Relaxed point defects in Dy3La3Cu2Si2S14 (P3)

Each is one defect in a periodic cell, named by the atoms that it adds and removes. Nearby atoms may have rearranged, and its site needn't be the most stable one. Unless it was free, the lattice is the bulk crystal's, which may come from another functional.

One interstitial Si atom (Cu4Dy6La6S28Si5, charge +3, atomic moments summing to 0.7 μB), loosely relaxed in r2SCAN+rVV10:
49
Lattice="10.0731 0 0 5.0365 8.7235 0 0 0 11.4809" pbc="T T T"
S 4.814 1.094 0.146
S 6.93 3.612 0.237
S 3.509 4.256 0.172
S 9.848 5.621 0.157
Si 4.926 2.995 1.054
Si 7.598 5.43 1.139
Dy 8.158 8.119 1.375
S 8.102 0.69 1.526
S 1.749 1.523 1.534
Dy 9.651 2.905 1.487
Dy 12.764 6.701 1.519
S 5.586 6.483 1.556
Cu 5.171 8.665 1.613
S 10.415 7.693 2.822
S 11.643 4.573 2.885
S 5.041 2.932 3.104
S 8.278 4.802 3.097
Si 10.189 5.812 3.771
La 7.103 1.069 4.334
La 2.461 2.045 4.412
S 9.72 2.168 4.442
S 13.397 7.244 4.385
S 7.21 7.922 4.362
La 5.581 5.577 4.451
Cu 5.083 8.676 4.457
S 10.068 5.804 5.849
S 4.722 0.923 5.934
S 6.92 3.551 5.967
S 3.517 4.155 6.011
Si 5.061 2.87 6.745
Dy 7.987 7.658 7.141
S 7.988 0.708 7.237
Dy 9.541 3.035 7.166
S 5.415 6.573 7.232
Dy 12.658 6.698 7.163
S 1.697 1.404 7.278
Cu 10.067 0.007 7.361
S 8.19 5.055 8.58
S 11.562 4.607 8.671
S 10.317 7.708 8.697
S 5.081 2.87 8.834
Si 9.964 5.758 9.464
La 5.536 5.617 9.883
La 7.159 1.018 9.966
La 2.459 2.072 9.98
S 9.704 2.185 10.2
S 13.375 7.245 10.235
S 7.184 7.948 10.198
Cu 5.067 8.688 10.279

S in place of one La atom (Cu4Dy6La5S29Si4, charge +1), relaxed in r2SCAN+rVV10:
48
Lattice="10.0731 0 0 5.0365 8.7235 0 0 0 11.4809" pbc="T T T"
S 10.063 5.828 0.136
S 4.725 0.968 0.197
S 6.897 3.654 0.202
S 3.556 4.218 0.176
Si 5.053 2.937 1.021
Dy 9.551 3.126 1.403
Dy 12.563 6.729 1.392
Dy 8.102 7.624 1.427
S 7.993 0.78 1.534
Cu 10.071 0.048 1.64
S 1.731 1.405 1.562
S 5.359 6.594 2.002
S 11.627 4.608 2.889
S 8.27 5.088 2.911
S 10.415 7.739 2.955
S 5.031 3.052 3.08
Si 10.065 5.769 3.767
S 5.372 6.514 4.124
La 7.019 1.308 4.284
La 2.513 2.155 4.316
S 13.349 7.203 4.387
S 7.218 7.861 4.43
S 9.738 2.137 4.488
Cu 5.058 8.652 4.548
S 4.679 0.958 5.874
S 6.895 3.68 5.913
S 10.105 5.797 5.873
S 3.46 4.199 5.966
Si 5.044 2.974 6.645
S 7.959 0.715 7.246
Dy 9.5 3.035 7.2
S 5.397 6.573 7.206
Dy 12.664 6.666 7.231
Dy 7.972 7.577 7.215
S 1.704 1.35 7.311
Cu 15.072 8.72 7.425
S 10.346 7.741 8.643
S 11.595 4.582 8.672
S 8.262 5.077 8.653
S 5.02 2.831 8.753
Si 10.074 5.812 9.505
La 5.55 5.492 9.889
La 7.088 1.121 10.039
La 2.478 2.009 10.059
S 9.714 2.197 10.2
S 13.378 7.253 10.258
S 7.112 7.837 10.315
Cu 5.036 8.687 10.328

S in place of one La atom (Cu4Dy6La5S29Si4, charge -1), loosely relaxed in r2SCAN+rVV10:
48
Lattice="10.0731 0 0 5.0365 8.7235 0 0 0 11.4809" pbc="T T T"
S 4.698 0.934 0.149
S 10.09 5.813 0.112
S 6.907 3.571 0.232
S 3.531 4.14 0.205
Si 5.05 2.863 0.998
S 1.691 1.428 1.531
Dy 9.552 3.105 1.456
Dy 12.747 6.658 1.453
S 8 0.742 1.556
S 5.409 6.552 1.595
Dy 7.94 7.605 1.588
Cu 5.041 8.722 1.63
S 11.582 4.548 2.865
S 8.247 5.07 2.907
S 10.457 7.695 2.908
S 5.05 2.758 3.068
Si 10.053 5.761 3.728
S 4.469 5.392 4.174
La 7.116 1.158 4.31
La 2.488 1.991 4.29
S 7.26 7.924 4.406
S 9.735 2.169 4.469
S 13.59 7.229 4.613
Cu 5.163 8.688 4.551
S 7.004 3.711 5.844
S 3.604 4.295 5.819
S 10.123 5.79 5.845
S 4.765 1.048 5.923
Si 5.244 2.988 6.656
Dy 7.922 7.523 7.032
Dy 9.528 3.104 7.149
S 8.008 0.762 7.281
S 1.753 1.428 7.263
Dy 12.748 6.77 7.336
Cu 0.03 0.046 7.427
S 5.4 6.586 7.428
S 11.606 4.602 8.628
S 8.257 5.094 8.65
S 10.313 7.754 8.593
S 5.024 3.007 8.741
Si 10.067 5.832 9.495
La 2.463 2.012 10.045
La 7.063 1.115 10.052
La 5.606 5.624 10.141
S 9.695 2.213 10.183
S 13.326 7.277 10.225
S 7.148 7.948 10.28
Cu 15.091 8.71 10.284

S in place of one La atom (Cu4Dy6La5S29Si4, charge -3), loosely relaxed in r2SCAN+rVV10:
48
Lattice="10.0731 0 0 5.0365 8.7235 0 0 0 11.4809" pbc="T T T"
S 4.736 0.941 0.147
S 10.163 5.795 0.089
S 6.956 3.542 0.221
S 3.596 4.144 0.206
Si 5.1 2.857 1.038
S 8.038 0.755 1.497
S 1.735 1.479 1.53
Dy 9.575 3.105 1.467
S 5.509 6.577 1.458
Dy 12.828 6.659 1.468
Dy 7.963 7.665 1.524
Cu 0.056 0.021 1.565
S 8.256 5.107 2.769
S 10.399 7.714 2.787
S 11.605 4.602 2.911
S 5.117 2.858 3.089
Si 10.015 5.806 3.711
S 13.843 7.119 4.04
S 7.311 8.024 4.335
Cu 0.185 0.034 4.382
La 7.148 1.003 4.352
La 2.553 2.12 4.364
S 9.747 2.215 4.436
S 12.121 6.993 5.194
S 9.614 5.63 5.792
S 6.963 3.593 5.868
S 4.767 0.987 5.954
S 3.581 4.223 6.003
Si 5.138 2.978 6.672
Dy 8.03 7.592 6.985
Dy 9.493 3.052 7.112
S 8.115 0.729 7.344
S 1.762 1.441 7.268
Cu 0.119 0.001 7.428
S 5.576 6.559 7.383
Dy 13.022 6.606 7.577
S 11.605 4.54 8.608
S 10.43 7.695 8.57
S 8.304 5.071 8.67
S 5.133 2.932 8.798
Si 10.122 5.798 9.484
La 2.519 2.042 10.032
La 7.135 1.095 10.061
S 9.752 2.201 10.206
La 5.739 5.605 10.155
S 7.256 7.969 10.205
S 13.446 7.253 10.263
Cu 5.119 8.705 10.273

S in place of one La atom (Cu4Dy6La5S29Si4, charge -5), loosely relaxed in r2SCAN+rVV10:
48
Lattice="10.0731 0 0 5.0365 8.7235 0 0 0 11.4809" pbc="T T T"
S 9.753 5.782 0.11
S 3.587 4.28 0.282
S 6.799 3.553 0.479
S 5.826 6.832 1.257
Cu 10.157 0.154 1.424
S 1.679 1.646 1.419
Dy 9.442 3.155 1.476
S 8.047 0.689 1.605
Dy 8.252 7.985 1.604
Si 5.015 3.523 1.696
Dy 13.325 6.531 2.067
S 4.773 1.65 2.665
S 11.558 4.505 2.845
S 8.264 5.164 2.974
S 10.626 7.568 2.96
S 4.793 4.701 3.375
Si 10.092 5.705 3.78
La 7.084 1.098 4.388
La 2.562 2.221 4.354
S 9.702 2.214 4.445
S 7.303 8.1 4.368
Cu 5.157 8.704 4.492
S 13.436 7.362 4.666
S 6.908 3.662 5.872
S 10.154 5.719 5.883
S 4.716 1.06 6.038
S 3.405 4.162 6.254
Si 5.113 3.039 6.761
Dy 7.872 7.688 7.097
S 1.612 1.48 7.244
Dy 9.446 3.063 7.168
S 5.428 6.559 7.322
Dy 12.777 6.684 7.284
Cu 10.035 0.008 7.364
S 7.955 0.77 7.359
S 10.342 7.678 8.525
S 8.199 5.115 8.556
S 11.523 4.611 8.736
S 5.175 2.994 8.874
Si 9.963 5.831 9.521
S 7.108 8.08 9.862
Cu 10.019 0.037 10.095
La 2.5 2.097 10.086
La 5.71 5.679 10.14
La 6.988 1.01 10.208
S 9.597 2.256 10.187
S 13.378 7.235 10.15
S 4.574 0.676 11.277

S in place of one La atom (Cu4Dy6La5S29Si4, charge -2, atomic moments summing to 0.7 μB), loosely relaxed in r2SCAN+rVV10:
48
Lattice="10.0731 0 0 5.0365 8.7235 0 0 0 11.4809" pbc="T T T"
S 4.74 0.936 0.145
S 10.157 5.794 0.084
S 6.951 3.533 0.214
S 3.588 4.149 0.199
Si 5.088 2.858 1.025
Dy 9.581 3.101 1.421
Dy 12.79 6.661 1.438
S 8.038 0.76 1.503
S 1.735 1.461 1.541
S 5.49 6.572 1.494
Dy 7.966 7.652 1.5
Cu 0.047 0.012 1.576
S 8.232 5.074 2.764
S 10.396 7.699 2.784
S 11.597 4.592 2.919
S 5.104 2.895 3.078
Si 9.984 5.785 3.675
S 13.774 7.182 4.049
La 7.096 1.095 4.316
La 2.58 2.138 4.35
S 9.75 2.126 4.448
S 7.349 7.996 4.368
Cu 5.277 8.666 4.46
S 12.112 7.057 5.235
S 9.679 5.641 5.773
S 6.984 3.616 5.868
S 4.773 1.012 5.958
S 3.595 4.256 5.98
Si 5.148 3.008 6.67
Dy 8.045 7.595 7.035
Dy 9.497 3.032 7.142
S 8.115 0.716 7.329
S 1.773 1.438 7.26
Cu 0.124 0.003 7.432
S 5.589 6.565 7.377
Dy 13.04 6.594 7.617
S 11.605 4.528 8.607
S 10.44 7.689 8.564
S 8.303 5.069 8.656
S 5.129 2.948 8.79
Si 10.119 5.791 9.476
La 7.124 1.094 10.043
La 2.526 2.038 10.032
La 5.733 5.605 10.149
S 9.748 2.195 10.189
S 7.256 7.963 10.21
S 13.444 7.261 10.276
Cu 5.124 8.704 10.271

S in place of one La atom (Cu4Dy6La5S29Si4, charge -4, atomic moments summing to 0.7 μB), relaxed in r2SCAN+rVV10:
48
Lattice="10.0731 0 0 5.0365 8.7235 0 0 0 11.4809" pbc="T T T"
S 10.008 5.759 0.115
S 3.556 4.269 0.27
S 6.853 3.65 0.393
S 5.7 6.83 1.224
Cu 10.11 0.16 1.546
S 1.723 1.555 1.513
Dy 9.528 3.163 1.457
Dy 8.19 7.821 1.476
S 8.015 0.777 1.609
Si 5.106 3.723 1.637
Dy 13.034 6.622 1.825
S 4.844 2.068 2.865
S 11.625 4.513 2.943
S 8.314 5.133 2.921
S 10.527 7.644 2.92
S 5.009 5.203 3.124
Si 10.108 5.749 3.77
La 7.084 1.127 4.396
La 2.443 2.028 4.417
S 7.214 7.952 4.385
S 9.696 2.187 4.522
Cu 5.089 8.64 4.536
S 13.333 7.349 4.597
S 6.893 3.661 5.88
S 10.095 5.763 5.877
S 4.708 0.982 6.014
S 3.463 4.154 5.997
Si 5.074 2.995 6.692
Dy 7.897 7.586 7.082
Dy 9.463 3.026 7.201
Dy 12.737 6.675 7.175
S 1.656 1.397 7.327
S 5.393 6.533 7.319
S 7.966 0.752 7.381
Cu 15.073 8.699 7.436
S 10.349 7.667 8.549
S 8.239 5.068 8.633
S 11.591 4.564 8.666
S 5.083 2.942 8.817
Si 10.057 5.788 9.507
La 5.607 5.626 10.046
S 7.128 7.975 10.031
La 2.533 2.017 10.129
La 6.983 1.051 10.206
S 9.655 2.229 10.235
Cu 15.075 8.722 10.227
S 13.337 7.263 10.258
S 4.636 0.704 11.451

S in place of one Dy atom (Cu4Dy5La6S29Si4, charge +1), loosely relaxed in r2SCAN+rVV10:
48
Lattice="10.0731 0 0 5.0365 8.7235 0 0 0 11.4809" pbc="T T T"
S 10.198 5.985 0.142
S 6.822 3.559 0.237
S 3.418 4.227 0.207
S 4.467 0.996 0.26
Si 4.958 2.958 0.962
Dy 8.083 7.368 1.325
Cu 10.088 0.092 1.45
S 7.923 0.651 1.447
Dy 12.71 6.745 1.361
S 5.458 6.629 1.495
S 1.576 1.649 1.619
S 10.239 3.004 2.339
S 8.237 5.046 2.923
S 10.322 7.715 2.899
S 4.981 2.942 3.069
S 11.544 4.551 3.106
Si 9.887 5.894 3.871
La 7.016 1.061 4.193
S 9.734 2.126 4.325
La 5.626 5.556 4.327
Cu 5.025 8.622 4.335
La 2.609 1.947 4.447
S 13.317 7.173 4.351
S 7.163 7.93 4.424
S 10.015 5.828 5.939
S 4.767 0.919 5.95
S 6.958 3.571 5.96
S 3.563 4.158 5.957
Si 5.098 2.889 6.737
S 8.032 0.742 7.063
Cu 0.028 0.014 7.182
S 1.702 1.464 7.222
S 5.447 6.553 7.236
Dy 12.731 6.737 7.18
Dy 7.966 7.637 7.246
Dy 9.502 3.092 7.387
S 11.603 4.657 8.634
S 10.38 7.802 8.591
S 5.017 2.883 8.817
S 8.274 5.165 8.756
Si 10.119 5.905 9.531
La 2.342 2.133 10.013
S 9.602 2.191 9.983
Cu 10.048 0.005 10.068
La 7.021 1.077 10.126
La 5.568 5.567 10.067
S 13.377 7.266 10.078
S 7.131 7.985 10.156

S in place of one Dy atom (Cu4Dy5La6S29Si4, charge +3), relaxed in r2SCAN+rVV10:
48
Lattice="10.0731 0 0 5.0365 8.7235 0 0 0 11.4809" pbc="T T T"
S 4.645 0.999 0.166
S 10.137 5.985 0.161
S 6.918 3.548 0.299
S 3.477 4.227 0.269
Si 5.028 2.939 0.99
Dy 12.681 6.751 1.301
Dy 8.006 7.69 1.311
S 7.977 0.742 1.422
S 1.727 1.348 1.529
S 5.463 6.624 1.483
Cu 10.006 0.075 1.558
S 9.793 3.726 2.209
S 10.34 7.899 2.845
S 11.511 4.664 3.023
S 8.418 5.141 2.997
S 4.988 2.881 3.083
Si 10.125 6.133 3.942
La 7.062 1.099 4.262
La 2.534 1.881 4.327
La 5.499 5.467 4.342
S 13.286 7.149 4.337
S 7.174 7.754 4.383
Cu 5.029 8.585 4.388
S 9.729 2.082 4.473
S 4.72 0.895 5.944
S 3.456 4.101 5.939
S 6.909 3.554 5.981
S 10.098 5.923 5.982
Si 5.025 2.865 6.727
S 7.992 0.672 7.128
S 1.698 1.371 7.226
S 5.43 6.505 7.23
Dy 12.697 6.646 7.203
Dy 7.985 7.605 7.24
Cu 5.026 8.675 7.185
Dy 9.547 3.021 7.306
S 11.6 4.588 8.684
S 8.281 5.096 8.709
S 10.368 7.765 8.669
S 4.991 2.89 8.813
Si 10.095 5.829 9.542
La 7.042 1.101 10.034
S 9.633 2.128 9.952
La 2.386 2.112 10.068
La 5.621 5.51 10.069
S 13.382 7.235 10.099
S 7.13 7.947 10.102
Cu 5.028 8.686 10.061

S in place of one Dy atom (Cu4Dy5La6S29Si4, charge -1), loosely relaxed in r2SCAN+rVV10:
48
Lattice="10.0731 0 0 5.0365 8.7235 0 0 0 11.4809" pbc="T T T"
S 10.157 6.18 0.103
S 6.881 3.543 0.213
S 3.531 4.24 0.193
S 4.562 0.987 0.254
Si 5.03 2.94 0.968
S 10.589 3.395 1.348
Dy 12.707 6.752 1.386
Dy 8.04 7.443 1.426
S 7.895 0.632 1.463
S 5.44 6.596 1.538
Cu 10.025 0.031 1.588
S 1.499 1.549 1.613
S 11.566 4.554 2.83
S 8.181 5.053 2.875
S 10.335 7.689 2.939
S 4.971 2.932 3.071
Si 9.905 5.784 3.767
La 7.14 1.162 4.221
La 5.606 5.579 4.325
La 2.433 2.012 4.423
S 13.34 7.232 4.429
S 7.143 7.952 4.45
S 9.731 2.185 4.64
Cu 15.081 8.683 4.553
S 10.068 5.716 5.85
S 4.741 0.947 5.875
S 6.905 3.587 6
S 3.516 4.172 5.952
Si 5.039 2.876 6.732
Dy 12.709 6.725 7.184
Dy 7.964 7.643 7.195
S 7.961 0.701 7.26
S 1.745 1.388 7.344
Dy 9.518 2.996 7.294
S 5.447 6.538 7.265
Cu 5.034 8.718 7.363
S 10.362 7.77 8.528
S 11.582 4.63 8.668
S 8.271 5.129 8.705
S 4.971 2.861 8.816
Si 10.083 5.897 9.501
S 9.588 2.146 10.008
La 7.013 1.033 10.129
La 5.612 5.55 10.078
S 13.38 7.22 10.104
Cu 15.083 8.687 10.142
La 2.317 2.122 10.161
S 7.141 7.958 10.223

S in place of one Dy atom (Cu4Dy5La6S29Si4, charge -3), loosely relaxed in r2SCAN+rVV10:
48
Lattice="10.0731 0 0 5.0365 8.7235 0 0 0 11.4809" pbc="T T T"
S 4.648 0.953 0.135
S 3.402 4.192 0.129
S 10.113 6.059 0.115
Si 4.964 2.933 0.85
S 7.938 0.569 1.352
Dy 12.662 6.68 1.393
Dy 7.976 7.634 1.397
S 5.428 6.489 1.502
S 1.749 1.274 1.609
Cu 15.083 8.696 1.581
S 8.555 3.322 2.3
S 10.387 7.787 2.884
S 4.996 2.951 2.952
S 11.737 4.664 2.979
S 8.314 5.187 3.059
Si 10.264 5.878 3.804
La 7.302 1.336 4.056
La 2.499 1.993 4.246
La 5.54 5.589 4.274
S 13.412 7.367 4.459
S 7.224 7.858 4.482
Cu 5.132 8.693 4.641
S 9.912 2.171 4.869
S 4.839 0.964 5.767
S 3.523 4.147 5.9
S 10.186 5.894 5.906
S 6.936 3.645 5.952
Si 5.071 2.878 6.65
Dy 12.698 6.773 7.147
S 5.442 6.537 7.232
Dy 8.009 7.596 7.151
S 8.013 0.735 7.274
Cu 0.052 0.001 7.393
S 1.86 1.327 7.369
Dy 9.622 2.981 7.38
S 10.363 7.777 8.559
S 4.981 2.835 8.732
S 11.623 4.633 8.669
S 8.295 5.122 8.67
Si 10.1 5.88 9.523
S 9.65 2.163 10.046
La 5.535 5.542 9.994
La 7.065 1.053 10.054
La 2.339 2.016 10.146
S 13.367 7.22 10.074
S 7.121 7.887 10.178
Cu 15.081 8.682 10.166
S 6.757 3.549 11.474

S in place of one Dy atom (Cu4Dy5La6S29Si4, charge -5), loosely relaxed in r2SCAN+rVV10:
48
Lattice="10.0731 0 0 5.0365 8.7235 0 0 0 11.4809" pbc="T T T"
S 10.622 4.376 0.061
S 6.979 3.434 0.201
S 4.504 1.183 0.312
S 3.611 4.266 0.28
Si 5.128 3.032 1.038
Dy 12.277 6.45 1.252
S 7.793 0.396 1.454
S 5.504 6.513 1.548
Dy 7.932 7.724 1.543
Cu 14.971 8.67 1.617
S 1.593 1.325 1.721
S 8.246 5.105 2.773
S 5.077 2.949 3.136
S 10.301 7.693 3.069
S 11.71 4.668 3.203
Si 9.968 5.708 3.793
La 7.161 1.049 4.243
La 2.398 2.059 4.337
La 5.698 5.597 4.32
S 13.454 7.244 4.549
S 9.697 2.185 4.645
S 7.178 7.954 4.562
Cu 5.069 8.704 4.641
S 4.723 0.955 5.885
S 3.595 4.157 5.939
S 9.82 5.673 5.885
S 6.921 3.541 6.042
Si 5.05 2.854 6.783
S 7.946 0.619 7.215
Dy 12.772 6.639 7.204
Dy 9.473 2.961 7.313
S 5.534 6.482 7.33
Dy 8.029 7.612 7.286
S 1.741 1.372 7.361
Cu 5.045 8.672 7.38
S 10.477 7.549 8.376
S 11.593 4.519 8.485
S 4.945 2.824 8.86
S 8.337 5.103 8.851
Si 10.219 5.63 9.824
S 9.389 1.971 9.865
S 13.402 7.041 10.023
Cu 4.96 8.589 10.085
La 6.82 0.757 10.153
La 5.725 5.531 10.176
S 7.118 8.018 10.207
La 2.103 2.25 10.329
S 10.121 7.229 11.319

S in place of one Dy atom (Cu4Dy5La6S29Si4, charge +2, atomic moments summing to 0.7 μB), loosely relaxed in r2SCAN+rVV10:
48
Lattice="10.0731 0 0 5.0365 8.7235 0 0 0 11.4809" pbc="T T T"
S 10.163 6.098 0.127
S 4.648 0.997 0.152
S 6.913 3.561 0.279
S 3.482 4.221 0.262
Si 5.034 2.931 0.98
Dy 12.667 6.742 1.299
Dy 8.025 7.679 1.287
S 7.931 0.707 1.461
S 5.46 6.644 1.498
Cu 9.981 0.092 1.592
S 1.724 1.332 1.572
S 9.761 3.69 2.12
S 8.393 5.121 2.909
S 10.342 7.861 2.875
S 11.465 4.608 2.973
S 4.998 2.866 3.073
Si 10.085 6.067 3.911
La 7.098 1.106 4.282
La 2.519 1.879 4.345
La 5.507 5.478 4.326
S 13.294 7.151 4.337
S 7.18 7.761 4.405
Cu 5.034 8.577 4.427
S 9.76 2.07 4.591
S 4.743 0.899 5.93
S 3.469 4.108 5.942
S 6.912 3.568 5.983
S 10.077 5.868 5.954
Si 5.033 2.863 6.716
S 7.988 0.69 7.197
S 5.424 6.508 7.228
Dy 12.689 6.664 7.172
Dy 7.992 7.599 7.204
Cu 5.024 8.674 7.238
S 1.712 1.357 7.262
Dy 9.556 3.018 7.303
S 10.382 7.789 8.606
S 11.599 4.614 8.679
S 8.294 5.118 8.7
S 4.988 2.888 8.805
Si 10.103 5.883 9.533
La 7.047 1.091 10.05
S 9.641 2.144 9.967
La 2.384 2.114 10.096
La 5.62 5.527 10.074
S 13.397 7.234 10.086
S 7.13 7.95 10.089
Cu 5.025 8.705 10.095

S in place of one Dy atom (Cu4Dy5La6S29Si4, charge -2, atomic moments summing to 0.7 μB), loosely relaxed in r2SCAN+rVV10:
48
Lattice="10.0731 0 0 5.0365 8.7235 0 0 0 11.4809" pbc="T T T"
S 4.67 0.971 0.14
S 6.859 3.553 0.135
S 3.465 4.191 0.138
S 10.112 6.062 0.124
Si 4.999 2.926 0.9
S 7.944 0.565 1.39
Dy 12.681 6.675 1.376
Dy 7.977 7.677 1.377
S 5.457 6.501 1.508
S 1.747 1.304 1.577
Cu 15.095 8.701 1.564
S 8.604 3.272 2.351
S 10.372 7.773 2.883
S 4.999 2.936 2.998
S 11.748 4.655 2.964
S 8.308 5.161 3.082
Si 10.288 5.869 3.799
La 7.193 1.225 4.129
La 2.49 2 4.248
La 5.517 5.588 4.306
S 13.389 7.335 4.46
S 7.193 7.864 4.456
Cu 5.092 8.7 4.563
S 9.829 2.188 4.714
S 4.788 0.956 5.811
S 6.924 3.622 5.946
S 3.514 4.145 5.925
S 10.156 5.862 5.892
Si 5.063 2.88 6.676
S 8.002 0.732 7.24
S 5.447 6.541 7.247
Dy 12.706 6.751 7.17
Dy 7.998 7.625 7.158
Cu 0.038 0.008 7.336
S 1.802 1.374 7.304
Dy 9.585 3.007 7.332
S 10.372 7.777 8.558
S 11.614 4.635 8.67
S 8.296 5.129 8.672
S 5.009 2.85 8.765
Si 10.102 5.887 9.53
S 9.648 2.164 10.007
La 5.595 5.552 10.032
La 7.091 1.042 10.063
La 2.346 2.055 10.125
S 13.398 7.214 10.074
S 7.146 7.923 10.148
Cu 5.027 8.688 10.129

S in place of one Dy atom (Cu4Dy5La6S29Si4, charge -4, atomic moments summing to 0.7 μB), loosely relaxed in r2SCAN+rVV10:
48
Lattice="10.0731 0 0 5.0365 8.7235 0 0 0 11.4809" pbc="T T T"
S 10.388 6.815 0.093
S 6.846 3.444 0.192
S 4.509 1.067 0.253
S 3.483 4.279 0.252
Si 4.99 2.982 0.987
S 7.905 0.607 1.477
Dy 7.994 7.682 1.529
Cu 10.018 0.022 1.619
S 5.46 6.553 1.558
Dy 12.711 6.697 1.588
S 1.704 1.323 1.694
S 8.255 5.135 2.826
S 11.671 4.666 3.046
S 5.016 2.958 3.092
S 10.334 7.772 3.068
Si 10.025 5.765 3.766
La 7.141 1.129 4.25
La 2.399 2.074 4.326
La 5.689 5.613 4.335
S 13.429 7.277 4.472
Cu 0.019 0.012 4.606
S 9.699 2.221 4.622
S 7.165 7.966 4.56
S 4.713 0.975 5.887
S 3.556 4.183 5.943
S 9.967 5.746 5.883
S 6.9 3.573 6.036
Si 5.02 2.877 6.777
S 7.926 0.644 7.214
Dy 12.679 6.678 7.198
Dy 9.495 2.989 7.255
S 5.49 6.509 7.3
Dy 8.022 7.623 7.285
S 1.73 1.38 7.359
Cu 5.022 8.694 7.372
S 10.398 7.554 8.527
S 11.632 4.548 8.586
S 8.303 5.093 8.781
S 4.941 2.814 8.855
S 9.404 1.956 9.809
Si 10.155 5.501 9.859
S 13.446 7.105 10.046
La 5.669 5.506 10.121
Cu 5.028 8.593 10.099
La 6.857 0.745 10.163
S 7.169 7.95 10.22
La 2.153 2.179 10.283
S 10.131 3.912 11.404

S in place of one Cu atom (Cu3Dy6La6S29Si4, charge +3), loosely relaxed in r2SCAN+rVV10:
48
Lattice="10.0731 0 0 5.0365 8.7235 0 0 0 11.4809" pbc="T T T"
S 10.066 5.825 0.072
S 4.713 0.956 0.224
S 3.511 4.162 0.236
S 6.895 3.6 0.251
Si 5.036 2.903 1.031
Dy 9.524 3.323 1.334
Dy 12.503 6.594 1.328
Dy 8.187 7.545 1.348
S 8.221 0.713 1.526
S 1.55 1.261 1.526
S 5.333 6.76 1.516
S 5.042 8.722 2.258
S 11.568 4.56 2.862
S 8.235 5.154 2.89
S 10.422 7.742 2.864
S 5.036 2.906 3.105
Si 10.079 5.821 3.775
La 7.072 1.113 4.405
La 2.468 2.055 4.4
La 5.579 5.569 4.407
S 13.345 7.251 4.446
S 7.185 7.935 4.428
S 9.692 2.251 4.466
Cu 15.103 8.716 4.599
S 4.7 0.948 5.94
S 10.075 5.819 5.861
S 6.905 3.595 5.987
S 3.503 4.178 5.958
Si 5.032 2.904 6.726
Dy 9.56 3.093 7.184
S 5.423 6.553 7.246
Dy 12.671 6.727 7.175
Dy 7.986 7.619 7.175
Cu 10.072 0.001 7.336
S 8.003 0.761 7.253
S 1.702 1.406 7.259
S 11.618 4.608 8.624
S 8.25 5.088 8.639
S 10.35 7.767 8.613
S 5.023 2.903 8.816
Si 10.074 5.824 9.416
La 7.084 1.132 9.957
La 2.468 2.027 9.953
La 5.56 5.583 9.953
S 9.71 2.226 10.196
S 13.342 7.284 10.2
S 7.148 7.921 10.205
Cu 5.03 8.711 10.158

S in place of one Cu atom (Cu3Dy6La6S29Si4, charge +1), loosely relaxed in r2SCAN+rVV10:
48
Lattice="10.0731 0 0 5.0365 8.7235 0 0 0 11.4809" pbc="T T T"
S 10.065 5.826 0.148
S 4.705 0.954 0.179
S 6.91 3.604 0.193
S 3.515 4.177 0.203
Si 5.051 2.91 0.951
Dy 9.531 3.085 1.376
Dy 12.685 6.727 1.448
Dy 7.949 7.635 1.365
S 1.695 1.423 1.545
S 7.988 0.775 1.562
S 5.41 6.557 1.567
Cu 10.055 0.007 1.839
S 11.541 4.593 2.872
S 10.271 7.76 2.914
S 8.228 5.089 2.953
S 5.098 2.913 3.051
Si 10.05 5.822 3.788
La 7.033 1.014 4.319
La 2.567 2.156 4.261
La 5.556 5.549 4.33
S 13.133 7.067 4.435
S 7.212 8.016 4.422
S 0.102 0.078 4.465
S 9.76 2.275 4.47
S 4.687 0.935 5.912
S 6.933 3.554 5.931
S 10.034 5.797 5.89
S 3.55 4.168 5.959
Si 5.071 2.877 6.725
S 8.006 0.738 7.247
S 5.442 6.54 7.239
Dy 12.671 6.719 7.196
Cu 5.058 8.72 7.24
S 1.719 1.433 7.271
Dy 9.568 3.067 7.299
Dy 7.969 7.643 7.296
S 11.612 4.612 8.663
S 8.26 5.1 8.682
S 10.369 7.752 8.651
S 5.049 2.891 8.805
Si 10.079 5.825 9.527
La 5.569 5.591 10.048
La 7.083 1.087 10.052
La 2.459 2.052 10.051
S 9.696 2.212 10.179
S 13.365 7.274 10.208
S 7.147 7.945 10.161
Cu 5.03 8.71 10.231

S in place of one Cu atom (Cu3Dy6La6S29Si4, charge +2, atomic moments summing to 0.7 μB), loosely relaxed in r2SCAN+rVV10:
48
Lattice="10.0731 0 0 5.0365 8.7235 0 0 0 11.4809" pbc="T T T"
S 10.063 5.823 0.104
S 4.734 0.951 0.219
S 3.516 4.162 0.224
S 6.899 3.605 0.251
Si 5.04 2.904 1.026
Dy 9.534 3.27 1.384
Dy 12.538 6.607 1.371
Dy 8.142 7.592 1.394
S 8.038 0.736 1.516
S 1.719 1.431 1.516
S 5.356 6.574 1.517
S 5.031 8.715 1.944
S 11.57 4.575 2.891
S 8.239 5.15 2.9
S 10.407 7.746 2.881
S 5.033 2.907 3.104
Si 10.071 5.827 3.785
La 7.076 1.099 4.399
La 2.452 2.048 4.393
S 9.68 2.241 4.441
La 5.577 5.584 4.404
S 13.348 7.253 4.444
S 7.174 7.941 4.41
Cu 15.101 8.715 4.409
S 4.696 0.948 5.947
S 10.069 5.821 5.874
S 6.904 3.593 5.99
S 3.505 4.178 5.968
Si 5.032 2.903 6.736
Dy 9.561 3.082 7.179
Dy 12.68 6.732 7.176
Dy 7.976 7.624 7.17
Cu 10.072 0.001 7.304
S 8.005 0.761 7.264
S 1.699 1.408 7.28
S 5.424 6.554 7.263
S 11.613 4.61 8.636
S 8.255 5.086 8.65
S 10.347 7.76 8.627
S 5.029 2.903 8.825
Si 10.073 5.822 9.452
La 7.095 1.115 9.992
La 2.461 2.032 10.002
La 5.576 5.592 9.994
S 9.707 2.219 10.222
S 13.355 7.276 10.213
S 7.152 7.929 10.227
Cu 5.033 8.708 10.207
